Relaxed structures: amorphous SiO2/HfO2 with an oxide layer of 75% W and 25% Cs

Each slab has the added oxide between SiO2 below and HfO2 above. Learned potentials melted, quenched and relaxed it. DFT then relaxed only its middle, for up to 12 steps.

A slab (Cs2Hf24O115Si24W6), relaxed in r2SCAN:
171
Lattice="10.5 0 0 0 10.5 0 0 0 31" pbc="T T F"
O 6.931 1.698 5.334
O 6.355 4.455 5.564
O 7.755 9.486 5.559
O 8.863 3.273 5.683
O 6.727 7.056 5.833
O 9.401 7.14 5.921
Si 7.271 3.165 5.978
Si 6.895 0.259 6.136
O 5.298 10.439 6.138
O 0.881 2.665 6.171
O 4.234 6.1 6.248
Si 8.002 7.991 6.22
Si 5.842 5.8 6.379
O 1.516 6.285 6.387
O 3.029 1.208 6.756
Si 10.006 3.238 6.821
O 3.01 3.944 6.779
Si 10.464 6.344 6.928
Si 2.876 5.554 6.972
Si 2.219 2.569 7.09
Si 4.367 0.51 7.342
O 10.113 4.796 7.266
O 7.133 3.147 7.591
O 7.339 0.576 7.695
O 8.03 8.326 7.805
O 6.109 5.636 7.966
O 9.803 2.257 8.139
O 5.075 1.674 8.244
O 4.183 9.731 8.304
O 10.271 7.116 8.351
Si 6.678 1.872 8.461
O 2.779 5.827 8.572
O 1.797 2.549 8.67
Si 8.895 7.682 9.01
Si 0.381 2.171 9.381
Si 6.305 6.345 9.4
O 5.405 7.686 9.399
O 7.893 6.578 9.662
Si 4.823 9.159 9.665
O 7.025 2.21 9.981
Si 2.523 5.622 10.139
O 9.243 8.762 10.141
O 0.629 0.821 10.279
O 6.074 9.979 10.339
O 10.342 3.27 10.422
O 5.812 5.398 10.595
O 0.965 5.703 10.604
O 3.377 4.329 10.729
O 3.605 9.332 10.707
O 3.193 6.854 10.951
Si 6.945 2.488 11.575
Si 4.772 4.637 11.559
Si 9.213 8.675 11.764
Si 0.725 0.536 11.907
Si 6.472 10.092 11.924
Si 9.889 3.228 11.975
O 5.566 3.277 11.985
O 8.28 3.227 12.064
Si 0.391 5.997 12.125
O 9.79 7.2 12.173
O 7.666 9.005 12.248
O 7.036 1.048 12.288
Si 3.53 9.62 12.288
O 10.241 9.812 12.281
O 2.26 0.166 12.427
O 0.177 1.923 12.604
Si 3.173 6.751 12.578
O 10.313 4.603 12.687
O 5.043 10.069 12.741
O 4.305 5.576 12.848
O 1.693 6.31 13.039
O 3.375 8.244 13.142
Cs 2.646 2.575 14.862
O 7.185 5.19 14.853
O 0.746 0.007 15.277
O 1.137 4.977 15.508
O 0.945 7.849 15.736
O 5.631 3.393 16.3
O 8.95 9.436 16.314
W 6.399 4.956 16.352
O 9.421 6.381 16.496
W 0.167 9.412 16.485
O 5.233 6.447 16.638
W 0.733 6.183 16.653
Cs 6.196 0.172 17.147
O 3.197 0.772 17.114
O 2.516 6.537 17.367
O 7.551 5.074 17.738
O 1.409 2.742 17.923
O 0.676 10.454 17.975
W 4.144 6.63 18.136
O 0.336 5.25 18.308
O 0.109 7.933 18.254
O 4.111 8.477 18.292
W 2.093 1.154 18.413
Hf 8.966 6.504 18.482
O 4.135 4.881 18.625
O 7.532 8.037 18.838
O 3.395 1.713 19.682
Hf 0.424 3.657 19.742
O 8.968 4.983 19.934
O 5.099 6.949 19.856
O 2.352 9.897 19.873
O 9.282 9.898 19.994
O 0.943 1.573 20.066
O 9.198 2.447 20.09
O 6.029 2.127 20.16
O 2.367 7.283 20.18
O 6.036 9.614 20.246
Hf 4.248 3.526 20.348
O 2.298 4.179 20.327
O 5.96 4.632 20.269
Hf 0.707 8.63 20.259
O 9.352 7.491 20.384
Hf 4.042 8.73 20.399
W 7.801 8.884 20.472
Hf 7.565 3.524 20.663
Hf 2.307 0.968 21.569
Hf 9.625 1.01 21.551
O 0.416 4.866 21.579
Hf 5.858 0.831 21.674
Hf 2.235 5.89 21.672
Hf 5.729 6.091 21.668
O 4.079 10.286 21.744
Hf 9.35 6.026 21.769
O 0.653 10.107 21.765
O 7.746 10.317 21.803
O 4.07 4.979 21.888
O 7.413 7.666 21.891
O 4.11 2.296 22.091
O 7.596 5.042 22.103
O 0.651 7.401 22.08
O 4.19 7.569 22.129
O 7.628 2.264 22.197
O 0.633 2.226 22.252
O 2.36 1.123 23.785
O 5.863 1.124 23.784
O 9.358 1.118 23.782
O 2.355 6.372 23.782
O 5.861 6.375 23.78
O 9.364 6.367 23.78
O 2.361 3.649 23.973
O 9.36 3.644 23.976
O 5.86 3.65 23.971
O 2.361 8.899 23.974
O 5.86 8.9 23.971
O 9.362 8.895 23.973
Hf 0.611 2.53 24.265
Hf 4.11 2.533 24.265
Hf 7.609 2.531 24.267
Hf 0.61 7.779 24.266
Hf 4.109 7.784 24.263
Hf 7.609 7.782 24.261
Hf 2.36 5.116 25.364
Hf 5.86 5.117 25.361
Hf 9.36 5.115 25.365
Hf 2.361 10.366 25.366
Hf 5.861 10.367 25.365
Hf 9.36 10.364 25.365
O 0.608 1.155 25.737
O 4.111 1.158 25.736
O 7.611 1.157 25.741
O 0.608 6.406 25.741
O 4.109 6.408 25.732
O 7.61 6.409 25.733
O 0.612 3.965 25.791
O 4.111 3.967 25.791
O 7.607 3.968 25.791
O 0.611 9.215 25.793
O 4.111 9.216 25.792
O 7.609 9.216 25.788

A slab (Cs2Hf24O115Si24W6), relaxed in r2SCAN:
171
Lattice="10.5 0 0 0 10.5 0 0 0 31" pbc="T T F"
O 0.493 5.216 5.301
O 2.573 7.153 5.489
O 10.473 7.84 5.744
O 10.097 2.412 5.904
Si 1.056 6.641 5.926
O 5.292 7.533 6.008
O 3.752 9.564 6.041
O 7.954 8.522 6.154
Si 0.107 3.94 6.293
Si 3.743 7.962 6.341
O 7.368 5.939 6.369
O 5.491 1.182 6.507
Si 6.806 7.455 6.624
O 10.063 10.273 6.631
Si 9.496 8.738 6.696
O 2.925 1.389 6.78
Si 4.159 0.345 6.933
O 8.011 1.134 7.041
Si 9.605 1.288 7.013
O 1.523 3.655 6.997
O 6.892 3.44 7.161
O 9.396 4.462 7.23
Si 6.64 1.864 7.438
Si 7.82 4.749 7.394
O 1.114 6.364 7.518
Si 2.595 2.684 7.67
O 3.295 7.754 7.905
O 3.906 3.559 7.99
O 6.683 7.696 8.236
O 9.544 8.254 8.257
O 10.08 1.79 8.507
O 5.128 5.672 8.458
O 4.412 10.347 8.469
Si 2.109 6.927 8.65
O 7.615 5.301 8.912
O 6.284 1.548 9.004
O 2.072 2.208 9.107
Si 4.027 4.717 9.11
Si 6.416 6.373 9.12
O 2.729 5.614 9.339
O 1.316 7.968 9.594
Si 5.125 0.625 9.669
Si 0.549 2.321 9.692
Si 10.185 7.878 9.745
O 0.071 3.81 10.13
O 4.708 4.043 10.423
O 10.027 6.369 10.406
O 4.054 1.526 10.481
O 6.031 6.709 10.668
O 9.611 9.01 10.746
O 5.819 10.233 10.82
O 0.507 1.369 10.982
Si 0.204 5.067 11.163
Si 4.556 2.751 11.408
O 1.787 5.189 11.503
O 3.912 8.169 11.47
O 8.097 0.517 11.745
Si 5.026 7.026 11.905
Si 6.508 0.58 12.043
O 5.913 2.108 12.098
Si 9.097 9.762 12.081
Si 0.831 1.093 12.545
O 3.476 3.272 12.484
O 4.148 5.802 12.505
O 2.257 0.247 12.587
Si 2.871 4.794 12.636
O 10.077 4.753 12.647
O 1.217 7.987 12.569
W 2.65 8.913 12.658
O 8.292 8.713 13.014
O 10.25 10.448 12.987
O 5.917 7.582 13.117
O 6.217 10.242 13.411
O 0.749 2.394 13.453
Si 6.831 8.747 13.729
O 2.047 4.853 14.009
O 3.288 8.571 14.202
W 0.222 4.149 14.355
O 9.188 3.366 15.025
O 10.312 5.576 15.327
O 6.983 8.571 15.317
O 7.582 5.998 15.538
Cs 8.636 0.606 15.785
O 1.187 3.419 15.973
Cs 2.517 6.808 16.443
O 4.314 9.664 16.433
Hf 8.678 4.631 16.636
W 7.028 7.243 16.723
O 5.379 6.833 16.876
O 9.113 7.932 17.102
O 0.944 9.361 17.308
O 7.573 3.192 17.396
O 5.538 1.155 17.645
O 10.341 1.829 17.828
W 0.955 3.121 17.765
O 10.245 4.611 17.895
O 6.618 9.009 17.943
W 4.991 9.915 17.961
O 2.592 2.366 18.07
O 7.705 6.02 18.062
W 10.205 8.687 18.308
O 3.896 8.629 18.838
Hf 6.513 2.432 18.862
O 9.256 10.095 18.86
O 4.766 3.141 19.588
O 1.073 8.055 19.626
O 4.066 0.453 19.746
O 1.343 3.671 19.742
O 6.787 0.601 19.929
O 9.122 7.642 19.856
O 7.01 4.104 20.038
O 1.515 0.577 20.11
Hf 2.871 2.235 20.124
O 6.567 7.59 20.146
Hf 7.803 5.932 20.162
Hf 7.786 9.307 20.273
Hf 2.663 9.395 20.256
O 9.578 2.366 21.173
O 9.467 5.561 21.194
O 4.294 5.684 21.25
Hf 5.4 0.65 21.545
Hf 0.06 0.723 21.535
Hf 0.259 3.988 21.457
Hf 5.43 3.977 21.451
Hf 0.154 7.454 21.453
O 9.372 9.566 21.496
Hf 5.196 7.367 21.595
O 4.126 9.112 21.59
O 4.093 2.263 21.773
O 1.332 5.883 21.939
O 1.515 2.337 21.988
O 6.6 2.252 22
O 6.743 5.807 21.984
O 1.438 9.12 21.952
O 6.676 9.416 21.976
O 0.275 0.542 23.61
O 5.524 0.545 23.614
O 0.276 4.043 23.606
O 5.524 4.049 23.616
O 0.273 7.543 23.607
O 5.524 7.545 23.617
O 2.804 0.542 23.813
O 8.054 0.541 23.8
O 2.805 4.04 23.81
O 8.054 4.042 23.801
O 2.804 7.543 23.812
O 8.051 7.539 23.808
Hf 1.691 2.291 24.095
Hf 6.939 2.291 24.091
Hf 1.692 5.791 24.092
Hf 6.937 5.789 24.099
Hf 1.69 9.291 24.095
Hf 6.939 9.291 24.094
Hf 4.278 0.541 25.201
Hf 9.525 0.539 25.192
Hf 4.277 4.041 25.203
Hf 9.527 4.039 25.191
Hf 4.277 7.542 25.203
Hf 9.528 7.538 25.193
O 0.322 2.294 25.566
O 3.132 2.292 25.627
O 5.574 2.295 25.568
O 8.381 2.289 25.615
O 0.323 5.789 25.563
O 3.131 5.792 25.622
O 5.574 5.792 25.578
O 8.382 5.787 25.621
O 0.323 9.288 25.566
O 3.133 9.292 25.626
O 5.576 9.294 25.572
O 8.382 9.292 25.616

A slab (Cs2Hf24O115Si24W6), relaxed in r2SCAN:
171
Lattice="10.5 0 0 0 10.5 0 0 0 31" pbc="T T F"
O 1.396 0.926 5.402
O 4.021 1.155 5.444
O 2.792 8.955 5.449
O 6.609 2.054 5.598
O 0.823 3.657 5.708
O 9.337 1.757 5.85
Si 2.76 0.124 5.863
O 4.261 6.503 5.899
O 4.731 3.863 5.973
Si 0.438 2.083 6.093
Si 5.057 2.26 6.13
O 1.676 6.366 6.297
Si 2.963 7.455 6.28
O 9.622 5.495 6.509
Si 7.914 2.068 6.603
Si 0.707 5.04 6.646
Si 5.08 5.308 6.698
O 6.716 5.609 6.71
O 8.079 3.522 7.307
Si 8.201 5.135 7.279
O 2.84 0.066 7.482
O 0.707 1.94 7.675
O 5.08 1.998 7.743
O 7.493 1.018 7.794
O 3.342 8.028 7.757
O 5.368 9.921 8.057
O 1.086 4.467 8.159
O 4.499 5.243 8.227
Si 3.788 9.513 8.25
Si 6.01 0.874 8.473
O 8.447 5.785 8.736
Si 0.792 3.009 8.877
O 9.718 8.134 9.38
O 9.883 2.692 9.671
Si 4.498 5.416 9.811
O 1.971 2.624 9.879
Si 8.996 6.751 9.877
O 3.709 9.609 9.86
O 6.104 1.109 10.093
O 1.252 9.722 10.269
O 5.293 4.13 10.41
O 2.989 5.366 10.417
O 5.263 6.726 10.438
Si 10.277 9.149 10.53
O 9.345 10.485 10.521
O 10.11 5.939 10.738
Si 9.543 1.587 10.825
O 7.795 7.246 10.833
Si 2.666 9.924 11.032
Si 1.83 2.184 11.437
O 8.165 2.01 11.528
O 2.847 0.948 11.602
Si 6.638 1.451 11.605
Si 6.429 6.854 11.59
O 0.33 1.666 11.823
O 10.387 8.242 11.914
Si 5.518 4.205 12.024
Si 2.698 4.993 11.983
Si 0.093 6.62 12.139
O 2.09 3.519 12.267
O 6.621 5.38 12.297
O 2.849 8.968 12.298
O 5.861 2.665 12.397
O 6.639 0.125 12.547
O 1.606 6.098 12.462
O 4.17 4.864 12.683
O 6.118 8.021 12.668
O 9.557 6.044 13.257
Si 6.092 9.418 13.499
Si 3.061 9.331 13.893
O 4.626 9.804 14.017
O 10.454 3.698 14.353
O 3.119 7.792 14.543
O 2.024 10.218 14.632
Cs 9.865 0.65 14.654
O 0.626 6.986 14.836
W 10.012 5.246 14.917
O 7.017 9.263 14.865
O 2.744 5.087 15.041
W 2.249 6.612 15.613
O 8.427 5.074 15.704
O 0.617 5.257 16.498
O 4.039 6.79 16.72
O 6.925 7.139 16.783
W 7.073 8.934 16.758
O 7.01 0.676 16.862
O 1.66 7.231 17.431
O 7.332 3.321 17.456
O 8.621 9.222 17.492
O 9.268 6.856 17.561
Cs 2.406 10.492 17.638
O 9.475 1.587 17.745
Hf 7.74 5.364 17.673
O 5.803 9.241 17.965
W 7.805 1.682 18.086
O 5.672 5.123 18.241
W 0.267 6.245 18.248
O 2.743 4.972 18.348
W 4.151 6.096 18.344
O 9.577 4.618 18.366
O 4.297 7.582 19.424
O 0.122 7.665 19.511
O 7.635 0.3 19.644
O 0.354 0.019 19.905
O 4.301 0.015 19.934
O 4.188 2.826 19.929
O 7.672 2.787 19.885
O 7.62 5.366 19.871
O 0.729 2.852 20.008
O 0.754 5.378 19.962
O 7.587 8.149 19.966
Hf 5.786 9.243 20.115
Hf 9.347 9.263 20.17
O 4.199 5.275 20.31
Hf 2.466 3.919 20.363
Hf 9.507 3.913 20.356
Hf 5.882 3.966 20.408
Hf 0.742 1.227 21.442
Hf 4.101 1.25 21.458
Hf 7.652 1.34 21.536
Hf 7.601 6.712 21.465
Hf 0.642 6.751 21.545
O 2.298 7.788 21.499
Hf 3.959 6.796 21.614
O 5.73 7.771 21.605
O 9.404 2.419 21.713
O 2.45 2.495 21.744
O 5.928 2.475 21.739
O 9.412 7.811 21.706
O 9.403 5.234 21.885
O 6.027 10.412 21.877
O 9.223 10.391 21.907
O 2.396 0.064 22.007
O 2.318 5.23 21.969
O 6.085 5.195 21.978
O 0.641 1.109 23.61
O 4.151 1.109 23.612
O 7.64 1.11 23.612
O 0.645 6.36 23.609
O 4.149 6.358 23.611
O 7.643 6.36 23.611
O 0.645 3.829 23.799
O 4.147 3.828 23.801
O 7.649 3.829 23.802
O 0.641 9.08 23.813
O 4.144 9.08 23.81
O 7.639 9.079 23.811
Hf 2.397 4.943 24.087
Hf 5.897 4.946 24.087
Hf 9.396 4.944 24.089
Hf 2.393 10.191 24.094
Hf 5.892 10.196 24.099
Hf 9.389 10.192 24.096
Hf 0.643 2.357 25.193
Hf 4.145 2.357 25.194
Hf 7.645 2.358 25.196
Hf 0.642 7.603 25.199
Hf 4.143 7.604 25.199
Hf 7.639 7.604 25.2
O 2.393 1.057 25.566
O 5.893 1.061 25.575
O 9.39 1.058 25.568
O 2.394 3.499 25.612
O 5.896 3.504 25.614
O 9.398 3.502 25.618
O 2.393 6.304 25.565
O 5.894 6.306 25.569
O 9.393 6.306 25.567
O 2.393 8.747 25.622
O 9.389 8.748 25.623
O 5.89 8.751 25.628

A slab (Cs2Hf24O115Si24W6), relaxed in r2SCAN:
171
Lattice="10.5 0 0 0 10.5 0 0 0 31" pbc="T T F"
O 1.267 0.123 5.356
O 2.345 2.781 5.528
O 0.49 7.967 5.46
O 6.557 0.323 5.55
O 9.202 10.196 5.597
O 3.813 0.568 5.668
O 9.549 5.747 5.849
Si 0.176 9.542 5.928
Si 2.338 1.19 5.986
O 1.743 5.409 6.013
O 5.148 8.707 5.957
O 7.135 4.186 6.174
O 4.388 4.452 6.241
Si 0.481 6.482 6.246
Si 5.132 10.328 6.213
O 7.004 6.656 6.27
Si 2.765 4.144 6.383
Si 8.097 5.47 6.55
Si 7.849 10.387 6.481
Si 6.256 7.944 6.888
Si 5.749 4.013 7.064
O 7.51 8.94 7.152
O 0.181 9.492 7.542
O 1.971 1.234 7.569
O 5.652 2.505 7.619
O 7.8 0.941 7.743
O 5.297 0.058 7.839
O 0.517 6.892 7.82
O 2.685 3.723 7.953
O 8.501 5.274 8.125
O 5.387 7.601 8.219
Si 6.307 1.23 8.39
O 5.978 4.854 8.455
Si 0.326 8.301 8.61
Si 2.272 2.344 8.699
Si 7.314 5.281 9.296
O 0.968 2.669 9.546
O 1.53 7.983 9.62
O 9.544 8.452 9.644
O 3.439 1.848 9.746
Si 5.516 7.649 9.81
O 6.505 1.388 9.983
O 6.74 6.597 10.105
O 2.915 9.882 10.115
O 4.015 7.335 10.349
O 7.965 4.331 10.421
O 5.789 9.143 10.43
Si 2.746 8.328 10.567
O 8.654 0.093 10.887
Si 3.105 0.753 10.923
Si 9.16 9.053 11.118
Si 0.885 2.67 11.152
Si 7.424 1.064 11.307
O 9.813 2.487 11.359
O 1.834 1.447 11.697
Si 8.641 3.567 11.672
O 1.264 4.103 11.816
O 8.049 8.169 11.919
Si 5.467 9.727 11.937
O 4.224 0.297 12.007
O 7.531 2.478 12.129
O 2.415 8.251 12.14
O 10.463 9.1 12.076
O 6.654 0.195 12.424
O 0.484 6.571 12.584
O 9.303 4.593 12.72
Si 0.384 5.002 12.883
Si 0.97 8.097 12.866
O 5.564 8.427 12.884
Si 7.063 7.765 13.155
O 6.882 6.219 13.594
Cs 4.666 3.321 14.263
O 1.013 4.669 14.316
O 1.069 8.445 14.414
O 7.623 8.259 14.6
O 10.082 2.612 15.511
O 2.914 9.903 15.543
W 7.276 6.539 15.573
Cs 8.074 0.474 15.674
O 8.514 5.277 15.742
W 0.925 3.619 15.895
O 3.025 5.159 16.069
O 5.688 6.006 16.147
O 2.236 2.514 16.151
W 1.352 8.816 16.291
O 5.095 1.16 16.514
O 0.212 10.022 16.649
O 0.525 7.284 16.757
O 7.98 7.417 16.992
O 5.265 9.009 16.987
W 4.066 10.222 16.953
O 0.425 4.579 17.346
O 5.326 3.796 17.429
W 4.096 5.191 17.45
Hf 9.523 6.106 17.616
O 2.561 8.843 17.735
O 7.343 1.325 18.344
O 4.091 6.815 18.264
Hf 5.534 2.036 18.5
O 3.802 0.581 18.612
O 3.099 4.38 18.692
O 8.513 4.612 18.668
O 9.545 7.186 19.214
Hf 2.984 7.777 19.79
O 6.301 3.434 20.012
O 1.72 6.212 20.139
Hf 7.918 0.706 20.186
O 7.032 9.326 20.179
O 1.776 9.455 20.155
O 5.733 0.991 20.289
W 8.118 4.193 20.372
O 7.195 6.104 20.377
O 8.811 2.537 20.529
O 3.636 2.529 20.556
Hf 8.322 7.854 20.596
O 9.454 9.982 20.639
Hf 3.178 0.507 20.756
Hf 3.098 4.545 20.782
O 4.178 6.38 20.837
O 4.21 9.134 20.75
O 9.483 5.042 21.221
Hf 5.476 2.484 21.84
Hf 0.57 6.166 21.838
Hf 0.563 9.474 21.778
Hf 5.799 9.723 21.819
Hf 5.839 5.929 21.855
O 9.724 7.753 21.995
O 4.568 4.293 22.139
O 1.733 0.603 22.157
O 7.158 0.835 22.215
O 7.108 4.235 22.213
O 1.754 4.517 22.208
O 1.798 7.822 22.255
O 6.757 7.829 22.258
O 4.435 0.736 22.351
O 0.626 2.554 23.926
O 5.872 2.56 23.931
O 0.617 6.058 23.93
O 5.869 6.054 23.917
O 0.619 9.548 23.932
O 5.872 9.549 23.925
O 3.15 2.552 24.125
O 8.398 2.556 24.12
O 3.143 6.053 24.118
O 8.396 6.056 24.129
O 3.147 9.552 24.12
O 8.397 9.557 24.133
Hf 2.034 0.802 24.411
Hf 7.285 0.806 24.415
Hf 2.033 4.303 24.409
Hf 7.282 4.306 24.41
Hf 2.029 7.803 24.414
Hf 7.284 7.805 24.41
Hf 4.618 2.553 25.514
Hf 9.869 2.556 25.509
Hf 4.62 6.053 25.502
Hf 9.867 6.055 25.517
Hf 4.618 9.55 25.507
Hf 9.87 9.554 25.519
O 0.663 0.805 25.882
O 3.472 0.801 25.938
O 5.911 0.802 25.883
O 8.723 0.812 25.943
O 0.662 4.306 25.882
O 3.471 4.304 25.935
O 5.912 4.31 25.882
O 8.72 4.303 25.939
O 0.661 7.805 25.892
O 3.471 7.803 25.934
O 5.911 7.8 25.878
O 8.72 7.806 25.944

A slab (Cs2Hf24O115Si24W6), relaxed in r2SCAN:
171
Lattice="10.5 0 0 0 10.5 0 0 0 31" pbc="T T F"
O 7.506 3.908 5.398
O 5.923 6.235 5.588
O 10.264 2.8 5.676
Si 8.931 3.667 6.185
O 4.933 3.802 6.232
Si 6.281 4.722 6.16
O 3.517 6.931 6.217
O 5.306 8.948 6.23
O 1.143 0.468 6.306
O 2.437 2.69 6.312
O 4.754 1.205 6.524
O 9.44 5.187 6.495
Si 5.055 7.336 6.454
Si 0.943 2.064 6.591
O 1.452 8.335 6.712
Si 3.985 2.627 6.861
O 1.377 5.684 7.037
Si 2.263 7.018 7.22
Si 4.836 10.209 7.189
Si 1.723 9.815 7.291
O 8.547 2.899 7.567
O 6.855 5.044 7.649
O 3.308 9.922 7.616
Si 10.419 5.594 7.716
O 5.298 7.05 8.041
O 0.447 2.175 8.161
O 3.798 2.827 8.465
O 10.167 6.987 8.492
O 5.816 10.239 8.494
Si 6.586 6.3 8.633
Si 9.658 3 8.746
O 7.691 7.498 8.698
O 1.031 9.946 8.713
O 2.628 7.058 8.801
O 10.247 4.505 8.898
Si 9.044 7.424 9.528
Si 6.209 0.424 9.927
O 5.677 1.955 9.992
Si 4.197 2.642 10.011
O 9.435 8.875 10.002
O 6.463 5.751 10.15
Si 0.407 9.527 10.132
O 9.156 2.685 10.212
O 7.776 0.301 10.313
Si 2.561 7.329 10.385
O 3.049 1.729 10.734
O 4.232 4.089 10.714
O 3.906 8.122 10.742
O 8.905 6.4 10.763
O 1.313 8.322 10.773
O 10.421 0.274 11.068
O 5.465 10.136 11.093
O 2.483 5.96 11.292
Si 7.518 5.791 11.388
Si 8.833 0.361 11.559
Si 8.993 3.144 11.775
Si 4.38 9.231 11.801
O 7.871 4.305 11.893
Si 3.691 5.003 11.933
Si 2.994 1.244 12.3
O 3.101 10.105 12.302
O 8.489 1.728 12.386
O 4.781 6.041 12.436
O 10.328 3.519 12.561
O 7.126 6.806 12.579
O 8.691 9.834 12.828
O 4.386 1.759 12.944
O 1.686 1.69 13.137
O 5.094 8.528 13.058
O 3.41 4.082 13.227
Cs 0.002 6.455 13.29
Si 5.677 7.024 13.324
Si 4.414 2.99 14.034
O 5.896 3.579 14.236
W 0.539 2.751 14.309
O 6.563 0.461 14.584
W 8.08 10.174 14.613
O 1.267 4.205 14.786
O 9.264 2.896 14.948
O 5.628 6.845 14.898
O 8.147 5.508 15.036
O 7.755 8.526 15.077
O 0.386 8.448 15.287
O 3.735 2.37 15.353
Cs 3.405 9.441 15.41
Hf 7.387 3.748 15.588
O 0.868 1.684 15.758
O 8.988 0.421 15.975
Hf 7.181 6.766 16.191
O 6.03 2.613 16.841
O 1.232 6.242 16.856
W 0.225 7.733 16.864
O 6.618 5.09 17.026
O 9.019 7.32 17.128
Hf 9.864 2.038 17.222
Hf 4.206 2.191 17.311
O 3.336 4.18 17.34
O 8.33 3.173 17.453
O 0.492 3.72 17.589
O 6.427 8.307 17.647
O 3.8 0.318 17.872
O 0.787 9.02 17.987
W 1.879 4.694 18.214
Hf 6.633 3.756 18.659
O 8.618 9.785 18.82
O 9.915 1.372 19.112
W 6.994 9.2 19.081
O 5.069 2.584 19.177
O 1.99 6.247 19.238
O 5.867 5.365 19.532
O 9.197 5.85 19.477
O 5.805 10.474 19.543
O 2.166 3.687 19.624
Hf 3.585 9.977 19.75
O 2.001 0.831 19.787
Hf 0.265 10.018 19.817
O 4.249 8.006 20.264
O 7.458 2.959 20.357
O 7.118 8.039 20.425
O 1.91 8.912 20.443
O 9.771 8.304 20.617
Hf 5.617 6.589 20.959
W 9.252 6.64 21.003
Hf 2.383 7.042 21.003
Hf 5.635 1.806 21.069
Hf 9.156 1.975 21.114
Hf 2.156 2.313 21.184
O 0.276 3.058 21.393
O 4.094 0.352 21.454
O 4.007 2.916 21.531
O 0.427 6.024 21.533
O 0.046 0.383 21.56
O 7.441 0.727 21.61
O 3.859 5.809 21.588
O 7.579 5.881 21.599
O 2.165 1.698 23.213
O 5.666 1.702 23.213
O 9.166 1.697 23.214
O 2.164 6.945 23.197
O 5.662 6.949 23.196
O 9.168 6.946 23.2
O 2.165 4.416 23.398
O 5.667 4.42 23.4
O 9.169 4.416 23.395
O 2.164 9.671 23.404
O 5.666 9.674 23.407
O 9.164 9.67 23.404
Hf 0.415 0.284 23.696
Hf 3.915 0.284 23.695
Hf 7.416 0.286 23.697
Hf 0.417 5.532 23.679
Hf 3.915 5.532 23.678
Hf 7.418 5.532 23.676
Hf 2.166 2.947 24.795
Hf 5.667 2.95 24.795
Hf 9.168 2.95 24.794
Hf 2.164 8.191 24.786
Hf 5.664 8.192 24.786
Hf 9.165 8.194 24.787
O 7.413 6.897 25.15
O 3.916 1.65 25.171
O 0.418 1.651 25.172
O 7.416 1.652 25.172
O 0.415 4.094 25.213
O 3.914 4.093 25.211
O 7.419 4.095 25.21
O 0.418 6.896 25.156
O 3.913 6.895 25.154
O 0.413 9.338 25.217
O 3.913 9.336 25.215
O 7.416 9.338 25.219
